Relaxed structures: V7Ru5

Films of V7Ru5 with (010) faces were cut to different thicknesses. Each has the bulk's composition, and bare surfaces. Indices refer to the conventional cell of the ordered crystal (Cmmm). On the cubic axes of the simpler crystal in which V and Ru aren't told apart, (010) is of the type {110}. The in-plane lattice was held at the bulk's, and all atoms relaxed.

V7Ru5 (Cmmm), relaxed in PBEsol:
{"group": "Cmmm", "cell": {"a": 4.186, "b": 12.574, "c": 5.932}, "sites": [["Ru", "2d", 0, 0, 0.5], ["Ru", "4i", 0, 0.3319, 0], ["Ru", "4j", 0, 0.3319, 0.5], ["V", "2a", 0, 0, 0], ["V", "4l", 0, 0.5, 0.2434], ["V", "8n", 0, 0.1621, 0.2443]]}

The (010) surface of V7Ru5 (Cmmm), 6.3 Å film, relaxed in r2SCAN:
12
Lattice="5.9639 0 0 0 4.2105 0 0 0 17.2265" pbc="T T F"
V 1.462 2.105 6.52
V 4.502 2.105 6.52
Ru 0 0 6.634
Ru 2.982 0 6.629
V 1.488 0 8.613
V 4.476 0 8.613
V 0 2.105 8.613
Ru 2.982 2.105 8.613
Ru 0 0 10.592
Ru 2.982 0 10.597
V 1.462 2.105 10.706
V 4.502 2.105 10.706

The (010) surface of V7Ru5 (Cmmm), 6.3 Å film, relaxed in PBEsol:
12
Lattice="5.9317 0 0 0 4.1856 0 0 0 17.2265" pbc="T T F"
V 1.452 2.093 6.549
V 4.48 2.093 6.549
Ru 0 0 6.631
Ru 2.966 0 6.632
V 1.476 0 8.613
V 4.456 0 8.613
V 0 2.093 8.613
Ru 2.966 2.093 8.613
Ru 0 0 10.596
Ru 2.966 0 10.595
V 1.452 2.093 10.678
V 4.48 2.093 10.678

The (010) surface of V7Ru5 (Cmmm), 12.6 Å film, relaxed in r2SCAN:
24
Lattice="5.9639 0 0 0 4.2105 0 0 0 23.5134" pbc="T T F"
V 1.458 2.105 6.46
V 4.506 2.105 6.46
Ru 0 0 6.603
Ru 2.982 0 6.649
V 1.476 0 8.552
V 4.488 0 8.552
V 0 2.105 8.598
Ru 2.982 2.105 8.633
Ru 0 0 10.715
Ru 2.982 0 10.724
V 1.463 2.105 10.662
V 4.501 2.105 10.662
Ru 0 2.105 12.799
Ru 2.982 2.105 12.79
V 1.463 0 12.852
V 4.501 0 12.852
V 0 0 14.915
Ru 2.982 0 14.88
V 1.476 2.105 14.962
V 4.488 2.105 14.962
Ru 0 2.105 16.91
Ru 2.982 2.105 16.865
V 1.458 0 17.053
V 4.506 0 17.053

The (010) surface of V7Ru5 (Cmmm), 12.6 Å film, relaxed in PBEsol:
24
Lattice="5.9317 0 0 0 4.1856 0 0 0 23.5134" pbc="T T F"
V 1.445 2.093 6.508
V 4.487 2.093 6.508
Ru 0 0 6.618
Ru 2.966 0 6.669
V 1.464 0 8.575
V 4.468 0 8.575
V 0 2.093 8.612
Ru 2.966 2.093 8.645
Ru 0 0 10.721
Ru 2.966 0 10.733
V 1.452 2.093 10.663
V 4.48 2.093 10.663
V 1.452 0 12.85
V 4.48 0 12.85
Ru 0 2.093 12.792
Ru 2.966 2.093 12.78
V 0 0 14.901
Ru 2.966 0 14.868
V 1.464 2.093 14.938
V 4.468 2.093 14.938
Ru 2.966 2.093 16.845
Ru 0 2.093 16.895
V 1.445 0 17.005
V 4.487 0 17.005

The (010) surface of V7Ru5 (Cmmm), 18.9 Å film, relaxed in r2SCAN:
36
Lattice="5.9639 0 0 0 4.2105 0 0 0 29.8002" pbc="T T F"
V 1.461 2.105 6.443
V 4.503 2.105 6.443
Ru 0 0 6.585
Ru 2.982 0 6.629
V 1.475 0 8.53
V 4.489 0 8.53
V 0 2.105 8.587
Ru 2.982 2.105 8.623
V 1.464 2.105 10.637
V 4.5 2.105 10.637
Ru 0 0 10.703
Ru 2.982 0 10.714
V 1.461 0 12.834
V 4.503 0 12.834
Ru 0 2.105 12.783
Ru 2.982 2.105 12.79
V 0 0 14.9
Ru 2.982 0 14.9
V 1.458 2.105 14.9
V 4.506 2.105 14.9
V 1.461 0 16.966
V 4.503 0 16.966
Ru 0 2.105 17.017
Ru 2.982 2.105 17.01
Ru 0 0 19.097
Ru 2.982 0 19.086
V 1.464 2.105 19.163
V 4.5 2.105 19.163
V 0 2.105 21.214
Ru 2.982 2.105 21.178
V 1.475 0 21.271
V 4.489 0 21.271
Ru 0 0 23.215
Ru 2.982 0 23.171
V 1.461 2.105 23.357
V 4.503 2.105 23.357

The (010) surface of V7Ru5 (Cmmm), 18.9 Å film, relaxed in PBEsol:
36
Lattice="5.9317 0 0 0 4.1856 0 0 0 29.8002" pbc="T T F"
V 1.448 2.093 6.507
V 4.484 2.093 6.507
Ru 0 0 6.62
Ru 2.966 0 6.669
V 1.464 0 8.571
V 4.467 0 8.571
V 0 2.093 8.617
Ru 2.966 2.093 8.653
Ru 0 0 10.728
Ru 2.966 0 10.743
V 1.453 2.093 10.655
V 4.479 2.093 10.655
Ru 0 2.093 12.793
Ru 2.966 2.093 12.799
V 1.449 0 12.85
V 4.483 0 12.85
V 0 0 14.9
Ru 2.966 0 14.9
V 1.446 2.093 14.9
V 4.486 2.093 14.9
V 1.449 0 16.95
V 4.483 0 16.95
Ru 0 2.093 17.007
Ru 2.966 2.093 17.001
Ru 0 0 19.072
Ru 2.966 0 19.058
V 1.453 2.093 19.145
V 4.479 2.093 19.145
Ru 2.966 2.093 21.147
V 1.464 0 21.229
V 4.467 0 21.229
V 0 2.093 21.183
Ru 2.966 0 23.131
Ru 0 0 23.181
V 1.448 2.093 23.293
V 4.484 2.093 23.293
